Relaxed point defects in Ba2Sc2O5 (P4/mmm)

Each is one defect in a periodic cell, named by the atoms that it adds and removes. Nearby atoms may have rearranged, and its site needn't be the most stable one. Unless it was free, the lattice is the bulk crystal's, which may come from another functional.

One interstitial He atom (Ba16HeO40Sc16), relaxed in r2SCAN with the lattice free:
73
Lattice="8.2843 0 8.2477 8.2843 0 -8.2477 0 8.2843 -8.2476" pbc="T T T"
Sc 8.286 8.283 -14.365
O 8.286 8.283 -12.406
Sc 8.286 4.141 -10.412
Sc 4.144 8.283 -10.412
Sc 8.286 8.283 -10.449
Sc 12.429 8.283 -10.412
O 8.286 2.072 -10.07
O 6.215 4.145 -10.072
O 10.358 4.145 -10.072
O 4.148 6.212 -10.072
O 8.286 6.213 -10.103
O 12.425 6.212 -10.072
O 2.075 8.283 -10.07
O 6.216 8.283 -10.103
O 10.357 8.283 -10.103
O 14.497 8.283 -10.07
Ba 6.215 6.212 -8.255
Ba 10.358 6.212 -8.255
He 8.286 8.283 -8.255
O 8.286 2.072 -6.44
O 6.215 4.145 -6.438
O 10.358 4.145 -6.438
O 4.148 6.212 -6.438
O 8.286 6.213 -6.407
O 12.425 6.212 -6.438
O 2.075 8.283 -6.44
O 6.216 8.283 -6.407
O 10.357 8.283 -6.407
O 14.497 8.283 -6.44
Sc 4.144 4.141 -6.1
Sc 8.286 4.141 -6.098
Sc 12.429 4.141 -6.1
Sc 4.144 8.283 -6.098
Sc 8.286 8.283 -6.061
Sc 12.429 8.283 -6.098
Ba 6.217 2.069 -4.129
Ba 10.356 2.069 -4.129
O 4.144 4.141 -4.131
O 8.286 4.141 -4.131
O 12.429 4.141 -4.131
Ba 2.072 6.213 -4.129
Ba 6.217 6.213 -4.133
Ba 10.356 6.213 -4.133
Ba 14.501 6.213 -4.129
O 4.144 8.283 -4.131
O 8.286 8.283 -4.104
O 12.429 8.283 -4.131
Sc 4.144 4.141 -2.163
Sc 8.286 4.141 -2.164
Sc 12.429 4.141 -2.163
Sc 8.286 8.283 -2.144
O 8.286 2.07 -1.855
O 4.148 2.071 -1.825
O 12.425 2.071 -1.825
O 6.215 4.137 -1.825
O 10.358 4.137 -1.825
O 8.286 6.21 -1.823
Ba 2.076 2.073 -0.007
Ba 6.215 2.07 -0.007
Ba 10.358 2.07 -0.007
Ba 14.497 2.073 -0.007
Ba 6.213 6.21 -0.007
Ba 10.36 6.21 -0.007
O 4.148 2.071 1.81
O 8.286 2.07 1.841
O 12.425 2.071 1.81
O 6.215 4.137 1.81
O 10.358 4.137 1.81
O 8.286 6.21 1.808
Sc 8.286 4.141 2.15
Ba 6.217 2.069 4.115
Ba 10.356 2.069 4.115
O 8.286 4.141 4.117
